Relaxed surfaces of Ba5Bi3O11 (Amm2)

Miller indices refer to the conventional cell with roughly a = 9.2 Å, b = 8.9 Å, c = 8.9 Å. A slab's termination, or an adsorbate's site, needn't be the most stable one. Unless it was free, the lattice is the bulk crystal's, which may come from another functional.

A (100) slab (20 Ba, 12 Bi and 44 O atoms), relaxed in r2SCAN+rVV10 with the first 34 atoms held:
76
Lattice="8.692 0 0 0 8.7198 0 0 0 31.7385" pbc="T T F"
Bi 0 0.041 12.453
O 0 2.13 12.453
O 4.346 2.283 12.453
Bi 0 4.329 12.453
O 2.246 4.324 12.453
O 6.446 4.324 12.453
Bi 4.346 4.401 12.453
O 4.346 6.49 12.453
O 0 6.642 12.453
O 2.1 8.684 12.453
Bi 4.346 8.689 12.453
O 6.592 8.684 12.453
Ba 2.234 2.22 14.522
Ba 6.458 2.22 14.522
Ba 2.112 6.58 14.522
Ba 6.58 6.58 14.522
O 0 0.1 14.552
O 4.346 4.46 14.552
O 0 4.184 14.732
O 4.346 8.544 14.732
O 4.346 1.896 17.006
O 1.844 3.053 17.006
O 6.848 3.053 17.006
Bi 0 4.171 17.006
Ba 4.346 4.306 17.006
O 0 6.256 17.006
O 2.502 7.413 17.006
O 6.19 7.413 17.006
Bi 4.346 8.531 17.006
Ba 0 8.666 17.006
O 0 4.184 19.281
O 4.346 8.544 19.281
O 0 0.1 19.461
O 4.346 4.46 19.461
Ba 4.346 4.167 7.837
Ba 0 8.565 7.831
O 1.885 3.366 8.018
O 6.807 3.366 8.018
O 2.447 7.756 8.029
O 6.245 7.756 8.029
Bi 0 4.313 8.127
Bi 4.346 8.666 8.138
O 4.346 1.913 8.813
O 0 6.29 8.793
O 0 3.835 10.177
O 4.346 8.164 10.177
O 0 0.212 10.329
O 4.346 4.563 10.326
Ba 2.183 2.202 10.406
Ba 6.509 2.202 10.406
Ba 2.155 6.561 10.404
Ba 6.537 6.561 10.404
Ba 2.203 2.277 19.476
Ba 6.489 2.277 19.476
Ba 2.143 6.636 19.476
Ba 6.549 6.636 19.476
O 0 2.192 21.453
O 4.346 6.552 21.453
O 2.105 0.045 21.589
O 6.587 0.045 21.589
Bi 0 0.083 21.598
Bi 4.346 0.067 21.593
Bi 0 4.427 21.593
O 2.241 4.405 21.589
Bi 4.346 4.443 21.598
O 6.451 4.405 21.589
O 4.346 2.346 21.711
O 0 6.706 21.711
Ba 1.991 2.279 23.505
Ba 6.701 2.279 23.505
Ba 2.355 6.639 23.505
Ba 6.337 6.639 23.505
O 0 0.368 23.697
O 4.346 4.728 23.697
O 0 3.969 23.775
O 4.346 8.329 23.775

A (100) slab (20 Ba, 12 Bi and 44 O atoms, net moment 0.3 μB), relaxed in r2SCAN+rVV10 with the first 34 atoms held:
76
Lattice="8.692 0 0 0 8.7198 0 0 0 31.7385" pbc="T T F"
Bi 0 0.041 12.453
O 0 2.13 12.453
O 4.346 2.283 12.453
Bi 0 4.329 12.453
O 2.246 4.324 12.453
O 6.446 4.324 12.453
Bi 4.346 4.401 12.453
O 4.346 6.49 12.453
O 0 6.642 12.453
O 2.1 8.684 12.453
Bi 4.346 8.689 12.453
O 6.592 8.684 12.453
Ba 2.234 2.22 14.522
Ba 6.458 2.22 14.522
Ba 2.112 6.58 14.522
Ba 6.58 6.58 14.522
O 0 0.1 14.552
O 4.346 4.46 14.552
O 0 4.184 14.732
O 4.346 8.544 14.732
O 4.346 1.896 17.006
O 1.844 3.053 17.006
O 6.848 3.053 17.006
Bi 0 4.171 17.006
Ba 4.346 4.306 17.006
O 0 6.256 17.006
O 2.502 7.413 17.006
O 6.19 7.413 17.006
Bi 4.346 8.531 17.006
Ba 0 8.666 17.006
O 0 4.184 19.281
O 4.346 8.544 19.281
O 0 0.1 19.461
O 4.346 4.46 19.461
Ba 4.346 4.18 7.839
Ba 0 8.573 7.845
O 2.458 7.752 8.03
O 6.234 7.752 8.03
O 1.904 3.421 8.103
O 6.789 3.421 8.103
Bi 0 4.365 8.101
Bi 4.346 8.672 8.157
O 4.346 1.914 8.819
O 0 6.335 8.82
O 0 3.916 10.211
O 4.346 8.176 10.203
O 0 0.234 10.336
O 4.346 4.566 10.339
Ba 2.176 2.226 10.4
Ba 6.517 2.226 10.4
Ba 2.146 6.542 10.394
Ba 6.546 6.542 10.394
Ba 2.201 2.277 19.482
Ba 6.491 2.277 19.482
Ba 2.146 6.638 19.481
Ba 6.546 6.638 19.481
O 0 2.195 21.458
O 4.346 6.554 21.458
O 2.11 0.043 21.596
O 6.582 0.043 21.596
Bi 0 0.082 21.605
Bi 4.346 0.066 21.601
Bi 0 4.426 21.602
O 2.236 4.403 21.596
Bi 4.346 4.442 21.605
O 6.456 4.403 21.596
O 4.346 2.338 21.722
O 0 6.698 21.724
Ba 1.993 2.275 23.509
Ba 6.699 2.275 23.509
Ba 2.354 6.635 23.509
Ba 6.338 6.635 23.509
O 0 0.379 23.709
O 4.346 4.737 23.709
O 0 3.988 23.773
O 4.346 8.345 23.774

A (011) slab (20 Ba, 12 Bi and 44 O atoms, net moment 0.4 μB), relaxed in r2SCAN+rVV10 with the first 32 atoms held:
76
Lattice="10.992 0 0 -4.0967 10.2001 0 0 0 28.066" pbc="T T F"
O 3.672 1.371 12.32
Bi 1.793 2.653 12.311
O -0.096 3.919 12.32
O 7.12 6.471 12.32
Bi 5.241 7.753 12.311
O 3.352 9.019 12.32
Bi 5.503 0.01 12.423
Bi -2.042 5.11 12.423
Ba 8.937 1.395 12.516
Ba 5.508 3.713 12.516
Ba 1.393 6.495 12.516
Ba -2.036 8.813 12.516
O 2.966 4.387 12.828
O 6.414 9.487 12.828
O 0.966 1.429 13.783
O 4.414 6.53 13.783
O 6.393 1.326 14.01
O -1.152 6.426 14.01
O 8.033 3.753 14.056
O 0.488 8.853 14.056
Ba 0.01 0.015 15.484
Ba 3.731 1.083 15.507
Ba -0.385 3.865 15.507
Ba 3.458 5.115 15.484
Ba 7.178 6.183 15.507
Ba 3.062 8.965 15.507
O 8.908 1.299 15.593
Bi 7.193 2.51 15.551
O 5.43 3.65 15.593
O 1.363 6.399 15.593
Bi -0.352 7.61 15.551
O -2.114 8.75 15.593
O 8.501 4.445 8.401
O 0.957 9.545 8.401
Ba 0.301 0.445 9.122
Ba 3.749 5.545 9.122
Bi 7.409 2.83 9.226
Bi -0.135 7.93 9.226
Ba 4.08 1.389 9.591
Ba -0.231 4.304 9.591
Ba 7.528 6.489 9.591
Ba 3.216 9.404 9.591
O 9.097 1.254 9.722
O 5.317 3.809 9.722
O 1.553 6.354 9.722
O -2.227 8.909 9.722
O 1.595 2.36 10.134
O 5.043 7.46 10.134
O 6.326 1.228 10.907
O -1.218 6.328 10.907
O 7.982 3.677 11.076
O 0.437 8.777 11.076
O 1.45 2.145 16.38
O 4.898 7.245 16.38
O 6.171 0.998 16.719
O -1.374 6.098 16.719
O 8.003 3.709 17.025
O 0.459 8.809 17.025
O 2.957 4.374 18.095
O 6.405 9.474 18.095
O 3.649 1.482 18.239
O 0.015 3.938 18.239
O 7.096 6.581 18.239
O 3.463 9.038 18.239
Bi 1.826 2.701 18.313
Bi 5.274 7.801 18.313
Ba 9.24 1.591 18.578
Ba 5.577 4.067 18.578
Ba 1.696 6.691 18.578
Ba -1.968 9.167 18.578
Bi 5.739 0.359 18.674
Bi -1.806 5.459 18.674
O 0.901 1.333 19.43
O 6.804 1.935 19.433
O 4.349 6.433 19.43
O -0.74 7.035 19.433

A (111) slab (30 Ba, 18 Bi and 66 O atoms), relaxed in r2SCAN+rVV10 with the first 44 atoms held:
114
Lattice="10.992 0 0 0.022 12.312 0 0 0 31.1" pbc="T T F"
Ba 4.118 0.011 12.986
Bi 9.61 3.073 13
Ba 4.129 6.167 12.986
Bi 9.621 9.229 13
O 3.626 2.666 13.721
O 3.637 8.822 13.721
O 0.564 3.172 14.191
Ba 0.286 6.141 14.236
O 0.575 9.328 14.191
Ba 0.297 12.297 14.236
O 8.724 4.663 14.315
O 8.735 10.819 14.315
O 8.693 1.436 14.353
Ba 6.168 2.975 14.397
O 8.704 7.592 14.353
Ba 6.179 9.131 14.397
O 6.101 6.054 14.451
O 6.112 12.21 14.451
Bi 2.453 3.178 15.457
Bi 2.464 9.334 15.457
Bi 7.864 6.093 15.592
Bi 7.875 12.249 15.592
O 2.167 5.272 15.886
O 2.179 11.428 15.886
O 1.626 1.703 16.677
Ba 9.597 2.969 16.714
O 4.332 3.165 16.739
O 1.637 7.859 16.677
Ba 9.608 9.125 16.714
O 4.343 9.321 16.739
O 7.053 1.476 16.779
O 7.035 4.615 16.813
O 9.579 6.048 16.802
O 7.064 7.632 16.779
O 7.046 10.772 16.813
O 9.59 12.204 16.802
Ba 4.402 6.134 17.019
Ba 4.413 12.29 17.019
Bi 6.163 3.059 18.1
Ba 0.681 6.154 18.086
Bi 6.174 9.215 18.1
Ba 0.692 12.31 18.086
O 0.178 2.652 18.821
O 0.189 8.808 18.821
Bi 2.127 3.148 8.153
O 6.791 3.101 8.714
O 1.694 1.402 9.178
Ba 4.236 6.598 9.17
O 6.883 8.089 9.174
O 3.724 3.843 9.264
O 0.763 4.128 9.337
Ba 9.587 8.891 9.309
Ba 9.277 2.973 9.45
O 9.648 6.319 9.403
O 1.046 10.657 9.38
Ba 3.588 11.812 9.374
O 9.466 0.296 9.526
O 1.76 7.189 9.521
O 4.108 9.197 9.79
Bi 5.67 3.163 10.346
Bi 0.297 12.242 10.43
Bi 0.382 6.008 10.465
Bi 6.027 9.257 10.587
O 4.521 1.606 10.954
O 5.466 5.075 11.059
O 5.623 11.199 11.152
O 7.982 9.531 11.406
Ba 1.94 9.145 11.477
Ba 2.047 2.94 11.639
O 10.113 4.678 11.621
O 10.632 7.72 11.63
O 2.061 12.113 11.642
O 10.71 1.58 11.678
O 7.326 2.803 11.669
Ba 7.864 6.226 11.674
Ba 7.985 12.291 11.835
O 10.438 10.967 11.894
O 1.797 5.66 11.993
O 5.69 7.866 12.011
O 5.182 1.468 19.245
O 8.09 9.257 19.194
Ba 7.792 12.217 19.182
O 5.151 4.619 19.347
O 8.117 2.754 19.448
Ba 2.735 2.857 19.422
Ba 7.937 6.311 19.365
O 5.365 10.865 19.429
O 5.378 7.596 19.505
O 2.747 6.162 19.559
Ba 2.867 9.215 19.596
O 2.683 12.08 19.625
O 10.046 4.994 20.427
Bi 10.015 2.917 20.516
Bi 10.038 9.404 20.519
O 10.062 11.747 20.714
Bi 4.511 6.03 20.766
Bi 4.616 12.249 20.897
Ba 6.135 3.047 21.55
O 9.392 7.614 21.496
O 0.9 9.369 21.548
O 6.449 5.734 21.641
Ba 5.965 9.134 21.721
O 6.786 12.115 21.694
O 1.46 2.172 21.815
O 3.534 4.306 21.808
Ba 1.192 6.79 21.754
O 3.888 10.483 21.837
O 3.804 7.529 21.934
Ba 1.512 11.781 21.935
Ba 8.727 0.545 22.797
O 8.227 2.917 22.802
Ba 8.974 5.333 22.845
Bi 2.16 3.477 23.223
O 0.622 4.824 23.264
